Relaxed structures: Fm-3m LaH2(110) on Ibam Ti6Ge5(011)

6 cells of LaH2(110) on 2 of Ti6Ge5(011), with [1-10] along [100]; the film is strained by +4.0% and −0.9% in the plane and −1.1% along its normal. The learned potential PET-MAD placed the film on the substrate, for up to three pairs of terminations. DFT then relaxed up to 6 Å on each side of the interface, with the rest of the substrate held and the rest of the film rigid, and the same atoms of each slab alone.

The interface (50 Ge, 72 H, 36 La and 60 Ti atoms), relaxed in r2SCAN+rVV10:
218
Lattice="7.916 0 0 0 17.6266 0 0 0 38.4" pbc="T T F"
Ge 1.416 0.66 7.535
Ge 5.374 9.473 7.535
Ge 4.764 2.544 7.968
Ge 0.806 11.357 7.968
Ti 7.074 1.628 8.238
Ti 3.116 10.442 8.238
Ti 4.048 7.465 8.267
Ti 0.09 16.279 8.267
Ti 2.177 2.826 8.466
Ti 6.135 11.639 8.466
Ti 3.822 0.337 8.647
Ti 7.781 9.15 8.647
Ge 3.119 5.151 8.676
Ge 7.077 13.964 8.676
Ti 5.679 4.668 9.027
Ti 1.721 13.482 9.027
Ti 0.914 6.126 9.525
Ti 4.872 14.939 9.525
Ge 6.334 7.12 9.563
Ge 2.376 15.933 9.563
Ge 0.004 3.584 9.674
Ge 3.962 12.397 9.674
Ge 2.281 8.507 9.848
Ge 6.239 17.321 9.848
Ti 0.824 0.744 10.395
Ti 4.782 9.557 10.395
Ge 3.167 1.868 10.682
Ti 3.93 6.582 10.74
Ge 7.125 10.681 10.682
Ti 7.888 15.395 10.74
Ti 5.848 2.077 10.755
Ti 1.89 10.89 10.755
Ti 2.111 4.078 11.291
Ti 0.001 8.368 11.289
Ti 6.069 12.891 11.291
Ti 3.959 17.181 11.289
Ge 4.762 4.202 11.434
Ge 0.804 13.015 11.434
Ti 7.058 5.37 11.765
Ti 3.1 14.183 11.765
Ge 1.601 6.438 12.122
Ge 5.559 15.252 12.122
Ge 0.018 2.713 12.24
Ge 3.976 11.526 12.24
Ge 5.548 7.727 12.467
Ge 1.59 16.54 12.467
Ti 7.028 0.022 12.808
Ti 3.07 8.835 12.808
Ge 4.726 1.213 13.174
Ti 2.041 1.292 13.198
Ti 3.958 5.767 13.219
Ge 0.768 10.026 13.174
Ti 5.999 10.105 13.198
Ti 0 14.58 13.219
Ti 5.875 3.314 13.823
Ge 3.19 3.393 13.847
Ti 0 7.652 13.801
Ti 1.917 12.127 13.823
Ge 7.148 12.206 13.847
Ti 3.958 16.465 13.801
Ti 0.908 4.602 14.229
Ti 4.84 13.4 14.196
Ge 6.333 5.704 14.567
Ge 2.357 14.525 14.594
Ge 7.908 1.932 14.729
Ge 3.932 10.664 14.689
Ge 2.38 6.958 14.95
Ge 6.333 15.798 14.969
Ti 0.879 16.901 15.228
Ti 4.888 8.04 15.293
Ge 3.179 0.405 15.634
Ge 7.158 9.279 15.574
Ti 5.823 0.576 15.732
Ti 1.899 9.31 15.748
Ti 3.976 5.072 15.811
Ti 7.849 13.789 15.773
Ti 2.08 2.554 16.242
Ti 5.923 11.392 16.196
Ti 0.022 6.858 16.293
Ge 0.711 11.396 16.335
Ti 3.995 15.663 16.349
Ge 4.72 2.772 16.39
Ti 3.124 12.587 16.424
Ti 7.075 3.831 16.721
Ge 0.05 1.072 17.142
Ge 1.668 4.901 17.226
Ge 3.982 9.913 17.206
Ge 5.529 13.691 17.334
Ge 5.606 6.399 17.539
Ge 1.556 14.923 17.501
Ti 3.131 7.349 17.667
Ti 6.992 16.163 17.65
Ti 2.117 17.403 18.027
Ti 6.351 9.114 18.109
Ti 7.783 12.74 18.3
Ge 0.827 8.186 18.352
Ge 4.724 17.227 18.439
Ti 5.933 1.824 18.467
Ge 3.248 2.015 18.681
Ti 4.011 4.442 18.66
Ti 1.815 10.444 18.727
Ti 7.889 5.869 18.844
Ge 2.511 12.801 18.824
Ti 0.775 2.847 18.986
Ti 4.846 11.615 19.037
Ti 3.886 14.917 18.953
Ge 0.122 0.075 19.621
Ge 4.022 9.171 19.704
Ge 6.412 3.998 19.767
Ge 7.417 10.91 20.086
H 3.859 5.555 20.446
H 0.145 6.138 20.736
H 0.755 2.876 20.883
La 5.818 7.092 20.857
H 4.378 11.955 20.945
H 4.009 14.712 20.931
La 2.125 7.289 21.083
La 6.024 1.324 21.333
La 6.163 13.476 21.282
La 2.302 1.259 21.405
H 0.274 14.665 21.384
La 2.051 13.176 21.501
H 4.22 17.618 21.491
H 4.094 7.047 22.639
La 0.172 4.387 22.724
H 6.099 8.772 22.846
La 4.212 10.282 22.78
H 0.241 1.198 22.858
La 4.162 4.381 22.924
H 2.151 5.689 22.93
H 6.139 5.758 22.929
H 0.317 7.448 22.905
H 2.208 8.916 22.939
H 4.16 1.894 22.958
H 2.139 3.06 23.03
H 6.071 11.708 23.044
H 0.149 12.825 22.997
H 6.182 3.032 23.057
La 0.161 10.252 23.059
La 4.163 16.04 23.141
La 0.208 16.242 23.12
H 2.22 11.515 23.156
H 2.158 14.804 23.211
H 6.184 14.829 23.213
H 6.096 17.468 23.191
H 2.241 17.409 23.258
H 0.198 3.001 24.881
H 0.188 5.783 24.888
H 4.145 5.803 24.909
La 2.149 7.309 24.883
La 6.145 7.313 24.883
H 4.154 8.811 24.873
H 4.168 11.678 24.923
H 4.156 0.01 25.017
La 2.181 1.499 24.998
La 6.121 1.494 24.996
H 4.152 3.021 24.972
H 0.187 8.766 25.013
H 0.197 11.661 25.014
La 2.175 13.158 25.023
La 6.146 13.158 24.99
H 0.206 14.669 25.002
H 0.197 0.053 25.086
H 4.154 14.581 25.071
H 2.174 2.891 26.911
H 6.132 2.891 26.911
La 0.198 4.383 26.911
La 4.156 4.383 26.911
H 2.172 5.873 26.909
H 6.13 5.873 26.909
H 2.174 8.767 26.911
H 6.132 8.767 26.911
La 0.198 10.258 26.911
La 4.156 10.258 26.911
H 2.172 11.749 26.909
H 6.13 11.749 26.909
H 2.174 14.642 26.911
H 6.132 14.642 26.911
La 0.198 16.134 26.911
La 4.156 16.134 26.911
H 2.172 17.624 26.909
H 6.13 17.624 26.909
H 0.193 0.016 28.882
H 4.151 0.016 28.882
La 2.174 1.444 28.942
La 6.132 1.444 28.942
H 0.19 2.876 28.88
H 4.148 2.876 28.88
H 0.193 5.892 28.882
H 4.151 5.892 28.882
La 2.174 7.319 28.942
La 6.132 7.319 28.942
H 0.19 8.751 28.88
H 4.148 8.751 28.88
H 0.193 11.768 28.882
H 4.151 11.768 28.882
La 2.174 13.195 28.942
La 6.132 13.195 28.942
H 0.19 14.627 28.88
H 4.148 14.627 28.88
La 0.202 4.387 30.63
La 4.16 4.387 30.63
La 0.202 10.262 30.63
La 4.16 10.262 30.63
La 0.202 16.138 30.63
La 4.16 16.138 30.63
H 2.178 3.036 30.875
H 6.136 3.036 30.875
H 2.175 5.731 30.877
H 6.133 5.731 30.877
H 2.178 8.912 30.875
H 6.136 8.912 30.875
H 2.175 11.606 30.877
H 6.133 11.606 30.877
H 2.178 14.787 30.875
H 6.136 14.787 30.875
H 2.175 17.482 30.877
H 6.133 17.482 30.877

The strained slab of Fm-3m LaH2(110) alone (72 H and 36 La atoms), relaxed in r2SCAN+rVV10:
108
Lattice="7.916 0 0 0 17.6266 0 0 0 23.04" pbc="T T F"
H 0.389 0.837 6.61
H 4.347 0.836 6.609
H 0.389 3.982 6.61
H 4.347 3.983 6.611
H 0.389 6.711 6.61
H 4.347 6.711 6.611
H 0.389 9.858 6.611
H 4.347 9.858 6.611
H 0.389 12.587 6.611
H 4.347 12.588 6.609
H 0.389 15.734 6.611
H 4.347 15.734 6.61
La 2.367 5.348 6.781
La 6.325 5.348 6.781
La 2.367 11.224 6.781
La 6.325 11.224 6.781
La 2.367 17.099 6.78
La 6.326 17.099 6.781
La 0.387 2.409 8.537
La 4.345 2.41 8.537
La 0.387 8.285 8.537
La 4.345 8.285 8.537
La 0.387 14.161 8.537
La 4.345 14.161 8.537
H 2.365 0.959 8.56
H 6.323 0.959 8.56
H 2.365 3.86 8.56
H 6.323 3.86 8.56
H 2.365 6.834 8.56
H 6.323 6.834 8.56
H 2.365 9.736 8.56
H 6.323 9.736 8.56
H 2.365 12.71 8.56
H 6.323 12.71 8.56
H 2.365 15.611 8.56
H 6.323 15.611 8.56
H 0.387 0.958 10.543
H 4.345 0.959 10.543
H 0.387 3.859 10.544
H 4.345 3.859 10.544
La 2.366 5.346 10.547
La 6.324 5.346 10.547
H 0.387 6.834 10.543
H 4.345 6.834 10.543
H 0.387 9.735 10.543
H 4.345 9.735 10.544
La 2.366 11.222 10.547
La 6.324 11.222 10.547
H 0.387 12.71 10.543
H 4.345 12.71 10.543
H 0.387 15.61 10.544
H 4.345 15.61 10.543
La 2.366 17.097 10.547
La 6.324 17.097 10.547
H 2.365 0.916 12.505
H 6.323 0.916 12.505
La 0.389 2.408 12.505
La 4.347 2.408 12.505
H 2.363 3.898 12.503
H 6.321 3.898 12.503
H 2.365 6.792 12.505
H 6.323 6.792 12.505
La 0.389 8.283 12.505
La 4.347 8.283 12.505
H 2.363 9.774 12.503
H 6.321 9.774 12.503
H 2.365 12.667 12.505
H 6.323 12.667 12.505
La 0.389 14.159 12.505
La 4.347 14.159 12.505
H 2.363 15.649 12.503
H 6.321 15.649 12.503
H 0.382 0.901 14.474
H 4.34 0.901 14.474
H 0.385 3.917 14.476
H 4.343 3.917 14.476
La 2.365 5.345 14.536
La 6.323 5.345 14.536
H 0.382 6.776 14.474
H 4.34 6.776 14.474
H 0.385 9.793 14.476
H 4.343 9.793 14.476
La 2.365 11.22 14.536
La 6.323 11.22 14.536
H 0.382 12.652 14.474
H 4.34 12.652 14.474
H 0.385 15.668 14.476
H 4.343 15.668 14.476
La 2.365 17.096 14.536
La 6.323 17.096 14.536
La 0.393 2.412 16.224
La 4.351 2.412 16.224
La 0.393 8.287 16.224
La 4.351 8.287 16.224
La 0.393 14.163 16.224
La 4.351 14.163 16.224
H 2.37 1.061 16.469
H 6.327 1.061 16.469
H 2.366 3.756 16.471
H 6.324 3.756 16.471
H 2.37 6.936 16.469
H 6.327 6.936 16.469
H 2.366 9.631 16.471
H 6.324 9.631 16.471
H 2.37 12.812 16.469
H 6.327 12.812 16.469
H 2.366 15.507 16.471
H 6.324 15.507 16.471

The interface (50 Ge, 72 H, 36 La and 60 Ti atoms), relaxed in r2SCAN+rVV10:
218
Lattice="7.916 0 0 0 17.6266 0 0 0 35.84" pbc="T T F"
Ge 0.032 3.458 6.515
Ge 6.172 7.277 6.508
Ge 3.99 12.271 6.515
Ge 2.214 16.09 6.508
Ge 2.574 8.636 6.74
Ge 6.532 17.449 6.74
Ti 0.935 0.894 7.141
Ti 4.893 9.708 7.141
Ti 3.887 6.572 7.236
Ti 7.845 15.386 7.236
Ge 3.29 1.934 7.325
Ge 7.248 10.747 7.325
Ti 5.935 2.114 7.395
Ti 1.977 10.928 7.395
Ti 0.149 8.433 7.69
Ti 4.107 17.246 7.69
Ti 2.048 4.026 8.007
Ge 4.673 4.223 7.972
Ti 6.006 12.839 8.007
Ge 0.716 13.036 7.972
Ti 7.004 5.36 8.302
Ti 3.046 14.173 8.302
Ge 1.604 6.446 8.676
Ge 5.562 15.259 8.676
Ge 0.015 2.725 8.939
Ge 3.973 11.539 8.939
Ge 5.561 7.761 9.001
Ge 1.603 16.575 9.001
Ti 7.08 0.029 9.525
Ti 3.122 8.842 9.525
Ge 4.735 1.174 9.708
Ge 0.777 9.988 9.708
Ti 3.963 5.818 9.815
Ti 0.005 14.631 9.815
Ti 2.058 1.294 9.86
Ti 6.016 10.108 9.86
Ti 5.841 3.305 10.426
Ge 3.176 3.433 10.437
Ti 0.005 7.648 10.36
Ti 1.883 12.118 10.426
Ge 7.134 12.246 10.437
Ti 3.963 16.461 10.36
Ti 0.882 4.6 10.842
Ti 4.84 13.414 10.842
Ge 6.335 5.688 11.12
Ge 2.377 14.501 11.12
Ge 7.909 1.932 11.375
Ge 3.951 10.745 11.375
Ge 2.37 6.956 11.533
Ge 6.328 15.769 11.533
Ti 4.855 8.067 11.876
Ti 0.897 16.88 11.876
Ge 3.19 0.445 12.244
Ge 7.148 9.258 12.244
Ti 5.875 0.524 12.268
Ti 3.958 5 12.29
Ti 1.917 9.337 12.268
Ti 0 13.813 12.29
Ti 2.052 2.562 12.889
Ge 4.741 2.631 12.911
Ti 7.912 6.862 12.912
Ti 6.01 11.366 12.891
Ti 3.952 15.678 12.853
Ge 0.783 11.46 12.988
Ti 7.024 3.833 13.297
Ti 3.059 12.676 13.291
Ge 1.584 4.938 13.716
Ge 5.559 13.74 13.654
Ge 7.892 1.122 13.815
Ge 3.934 9.967 13.862
Ge 5.568 6.174 14.041
Ge 1.61 15.028 14.009
Ti 3.063 7.28 14.328
Ti 7.024 16.134 14.302
Ti 6.022 8.596 14.528
Ge 4.7 17.307 14.622
Ti 2.041 17.429 14.701
Ti 4.057 4.205 14.809
Ge 0.739 8.378 14.848
Ti 0.037 13.147 14.875
Ti 5.847 1.756 15.322
Ge 7.196 10.811 15.331
Ge 3.178 1.913 15.41
Ti 4.027 14.911 15.399
Ti 1.955 10.501 15.505
Ti 0.814 2.967 15.592
Ti 7.82 6.107 15.664
Ti 4.871 11.82 15.713
Ge 2.485 12.976 16.237
Ge 7.887 0.228 16.305
Ge 2.507 5.473 16.439
Ge 4.275 9.037 16.437
Ge 6.3 4.061 16.472
Ti 4.937 6.543 16.823
Ti 0.909 15.337 16.823
Ge 6.345 14.137 16.857
Ti 5.723 16.677 16.942
Ti 6.961 8.925 16.993
Ge 3.104 16.627 17.049
Ti 2.008 7.937 17.124
Ti 0.259 12.251 17.351
Ti 3.813 3.427 17.474
Ti 1.858 1.414 17.677
Ti 3.296 10.92 17.828
Ti 0.691 4.157 17.895
Ti 6.979 1.944 18.026
Ti 4.051 14.122 18.107
Ge 4.534 1.066 18.238
Ge 7.835 6.882 18.259
Ge 0.932 9.937 18.297
H 4.429 6.623 18.817
H 0.701 15.639 18.777
H 0.473 0.966 19.165
H 7.556 3.293 19.238
H 0.288 12.885 19.25
H 4.11 3.874 19.333
H 4.203 10.291 19.452
La 6.23 11.548 19.537
La 6.605 16.637 19.512
La 2.331 5.401 19.641
H 4.371 13.047 19.628
H 4.448 15.311 19.567
La 6.098 5.102 19.676
La 2.542 16.754 19.861
La 2.373 11.816 19.984
La 4.368 2.244 21.248
La 0.362 8.33 21.214
La 4.318 8.393 21.167
La 0.4 2.351 21.329
H 0.345 5.338 21.332
H 6.29 9.767 21.268
H 6.423 0.883 21.362
H 6.232 6.921 21.402
H 0.323 11.428 21.441
H 2.345 0.965 21.473
H 2.43 3.75 21.476
H 2.388 7.034 21.452
H 2.367 9.769 21.47
H 4.401 17.045 21.492
H 6.271 3.659 21.583
H 6.265 12.832 21.553
La 0.359 14.153 21.585
H 6.378 15.511 21.6
La 4.375 14.241 21.714
H 2.315 15.433 21.805
H 2.353 12.984 21.964
H 4.343 3.848 23.341
La 2.372 5.367 23.338
H 0.382 6.918 23.348
H 4.343 6.896 23.3
H 4.341 9.688 23.308
H 0.398 0.986 23.388
H 4.348 1.01 23.409
H 0.389 3.826 23.387
La 6.338 5.372 23.36
H 0.363 9.669 23.36
La 6.329 11.196 23.361
La 6.329 17.134 23.388
La 2.338 11.178 23.48
H 4.342 12.61 23.52
H 0.358 12.709 23.498
H 0.383 15.658 23.468
La 2.36 17.138 23.47
H 4.346 15.734 23.602
H 2.36 0.926 25.366
H 6.318 0.926 25.366
La 0.385 2.418 25.366
La 4.343 2.418 25.366
H 2.359 3.908 25.363
H 6.316 3.908 25.363
H 2.36 6.802 25.366
H 6.318 6.802 25.366
La 0.385 8.293 25.366
La 4.343 8.293 25.366
H 2.359 9.784 25.363
H 6.316 9.784 25.363
H 2.36 12.677 25.366
H 6.318 12.677 25.366
La 0.385 14.169 25.366
La 4.343 14.169 25.366
H 2.359 15.659 25.363
H 6.316 15.659 25.363
H 0.377 0.911 27.335
H 4.335 0.911 27.335
H 0.38 3.927 27.336
H 4.338 3.927 27.336
H 0.377 6.786 27.335
H 4.335 6.786 27.335
H 0.38 9.802 27.336
H 4.338 9.802 27.336
H 0.377 12.662 27.335
H 4.335 12.662 27.335
H 0.38 15.678 27.336
H 4.338 15.678 27.336
La 2.361 5.354 27.396
La 6.319 5.354 27.396
La 2.361 11.23 27.396
La 6.319 11.23 27.396
La 2.361 17.106 27.396
La 6.319 17.106 27.396
La 0.388 2.422 29.084
La 4.346 2.422 29.084
La 0.388 8.297 29.084
La 4.346 8.297 29.084
La 0.388 14.173 29.084
La 4.346 14.173 29.084
H 2.365 1.071 29.329
H 6.323 1.071 29.329
H 2.362 3.765 29.332
H 6.32 3.765 29.332
H 2.365 6.946 29.329
H 6.323 6.946 29.329
H 2.362 9.641 29.332
H 6.32 9.641 29.332
H 2.365 12.822 29.329
H 6.323 12.822 29.329
H 2.362 15.517 29.332
H 6.32 15.517 29.332

The interface (50 Ge, 72 H, 36 La and 60 Ti atoms), relaxed in r2SCAN+rVV10:
218
Lattice="7.916 0 0 0 17.6266 0 0 0 38.4" pbc="T T F"
Ge 7.903 3.503 7.693
Ge 3.945 12.316 7.693
Ge 2.579 8.614 7.819
Ge 6.537 17.427 7.819
Ti 0.854 1.023 8.313
Ti 4.812 9.836 8.313
Ge 3.254 1.858 8.352
Ti 3.922 6.598 8.434
Ge 7.212 10.671 8.352
Ti 7.88 15.411 8.434
Ti 5.904 2.091 8.539
Ti 1.946 10.904 8.539
Ti 0.133 8.392 8.821
Ti 4.091 17.206 8.821
Ge 4.702 4.257 9.049
Ge 0.744 13.07 9.049
Ti 2.075 3.994 9.112
Ti 6.032 12.807 9.112
Ti 7.022 5.283 9.593
Ti 3.064 14.097 9.593
Ge 1.611 6.425 9.778
Ge 5.569 15.239 9.778
Ge 5.638 7.754 9.954
Ge 1.68 16.567 9.954
Ge 0.008 2.74 10.1
Ge 3.966 11.553 10.1
Ti 7.098 0.008 10.613
Ti 3.14 8.821 10.613
Ge 4.741 1.15 10.812
Ge 0.783 9.963 10.812
Ti 3.988 5.84 10.927
Ti 0.03 14.654 10.927
Ti 2.061 1.287 10.966
Ti 6.019 10.101 10.966
Ti 5.824 3.301 11.535
Ge 3.168 3.44 11.548
Ti 7.91 7.632 11.458
Ti 1.866 12.115 11.535
Ge 7.126 12.254 11.548
Ti 3.952 16.446 11.458
Ti 0.882 4.608 11.964
Ti 4.84 13.421 11.964
Ge 6.331 5.682 12.269
Ge 2.373 14.495 12.269
Ge 7.907 1.921 12.494
Ge 3.949 10.734 12.494
Ge 2.361 6.965 12.647
Ge 6.319 15.778 12.647
Ti 4.855 8.067 12.991
Ti 0.897 16.88 12.991
Ge 3.19 0.445 13.359
Ti 5.875 0.524 13.383
Ti 3.958 5 13.404
Ti 1.917 9.337 13.383
Ge 7.148 9.258 13.359
Ti 0 13.813 13.404
Ti 2.041 2.546 14.008
Ge 4.726 2.625 14.032
Ti 0 6.884 13.986
Ge 0.768 11.438 14.032
Ti 5.999 11.36 14.008
Ti 3.958 15.697 13.986
Ti 7 3.858 14.411
Ti 3.064 12.646 14.407
Ge 1.585 4.939 14.741
Ge 5.561 13.739 14.763
Ge 0.005 1.128 14.974
Ge 3.969 9.945 14.978
Ge 5.536 6.214 15.082
Ge 1.595 15.018 15.099
Ti 3.064 7.311 15.431
Ti 7.031 16.11 15.432
Ge 0.755 8.517 15.71
Ti 3.924 4.268 15.946
Ti 6.008 8.587 15.928
Ge 4.737 17.269 15.88
Ti 2.072 17.402 15.896
Ti 0.042 13.044 15.958
Ti 5.832 1.802 16.436
Ti 0.004 6.122 16.455
Ti 1.931 10.588 16.458
Ti 3.963 14.907 16.492
Ge 3.159 1.936 16.648
Ge 7.146 10.726 16.628
Ti 4.816 11.868 16.845
Ti 0.851 3.139 16.87
Ge 6.256 4.235 17.286
Ge 7.856 0.202 17.445
Ge 2.336 12.961 17.378
Ge 3.899 9.035 17.583
Ge 2.353 5.56 17.711
Ti 4.799 6.506 17.682
Ge 6.453 14.251 17.709
Ti 0.991 15.342 17.728
Ti 1.584 8.005 18.103
Ge 6.974 7.588 18.301
Ti 5.876 16.619 18.529
Ge 3.19 16.447 18.582
Ti 3.908 3.586 18.652
Ti 0.077 12.19 18.662
Ti 1.872 0.969 18.846
Ti 6.972 2.29 18.795
Ti 4.109 14.133 18.831
Ti 6.021 9.82 18.945
Ge 4.645 1.148 18.962
Ti 3.026 10.975 19.03
Ti 0.049 5.355 19.068
Ge 1.328 3.301 19.676
Ge 0.789 9.916 19.732
Ge 5.291 12.06 19.685
H 0.644 12.818 20.405
H 6.332 16.658 20.518
H 4.179 3.879 20.572
H 1.471 0.453 20.725
H 0.816 6.056 20.697
H 5.283 9.167 20.681
La 3.144 7.729 20.792
La 2.758 13.857 21.049
La 6.873 14.289 20.998
La 7.157 1.417 21.121
H 5.099 6.558 21.127
H 1 15.342 21.132
La 7.133 7.708 21.211
La 3.203 1.917 21.473
La 5.002 10.796 22.615
H 4.942 14.093 22.615
La 5.089 4.883 22.717
H 1.242 7.575 22.652
H 3.072 9.359 22.688
La 1.045 10.898 22.68
H 6.981 12.34 22.737
H 5.244 1.593 22.767
H 7.048 3.398 22.774
La 1.068 4.891 22.79
H 3.12 6.231 22.756
H 3.016 12.206 22.835
H 1.179 1.75 22.941
H 6.995 9.434 22.934
H 3.046 15.326 22.96
La 5.075 16.617 22.983
La 1.151 16.674 23.042
H 7.07 0.256 23.122
H 3.08 3.618 23.076
H 7.001 6.191 23.055
H 7.09 15.359 23.091
H 3.141 0.264 23.155
La 3.025 7.85 24.703
H 5.012 9.344 24.725
H 1.07 9.391 24.724
H 5.045 12.184 24.74
La 6.987 1.975 24.817
H 1.056 3.462 24.84
H 5.028 3.454 24.808
H 1.079 6.321 24.815
H 5.014 6.345 24.751
H 1.063 12.223 24.78
La 3.073 13.695 24.804
La 7.022 13.694 24.817
H 5.021 0.477 24.892
La 3.011 1.967 24.921
La 6.996 7.846 24.853
H 1.086 15.14 24.875
H 5.038 15.171 24.886
H 1.061 0.531 24.976
H 3.041 0.512 26.766
H 6.999 0.512 26.766
H 3.042 3.405 26.768
H 7 3.405 26.768
La 1.067 4.897 26.768
La 5.025 4.897 26.768
H 3.041 6.387 26.766
H 6.999 6.387 26.766
H 3.042 9.281 26.768
H 7 9.281 26.768
La 1.067 10.772 26.768
La 5.025 10.772 26.768
H 3.041 12.263 26.766
H 6.999 12.263 26.766
H 3.042 15.156 26.768
H 7 15.156 26.768
La 1.067 16.648 26.768
La 5.025 16.648 26.768
H 1.062 0.53 28.739
H 5.02 0.53 28.739
H 1.059 3.39 28.737
H 5.017 3.39 28.737
H 1.062 6.406 28.739
H 5.02 6.406 28.739
H 1.059 9.265 28.737
H 5.017 9.265 28.737
H 1.062 12.281 28.739
H 5.02 12.281 28.739
H 1.059 15.141 28.737
H 5.017 15.141 28.737
La 3.043 1.958 28.799
La 7.001 1.958 28.799
La 3.043 7.834 28.799
La 7.001 7.834 28.799
La 3.043 13.709 28.799
La 7.001 13.709 28.799
La 1.07 4.901 30.487
La 5.028 4.901 30.487
La 1.07 10.777 30.487
La 5.028 10.777 30.487
La 1.07 16.652 30.487
La 5.028 16.652 30.487
H 3.044 0.369 30.734
H 7.002 0.369 30.734
H 3.047 3.55 30.732
H 7.005 3.55 30.732
H 3.044 6.245 30.734
H 7.002 6.245 30.734
H 3.047 9.425 30.732
H 7.005 9.425 30.732
H 3.044 12.12 30.734
H 7.002 12.12 30.734
H 3.047 15.301 30.732
H 7.005 15.301 30.732
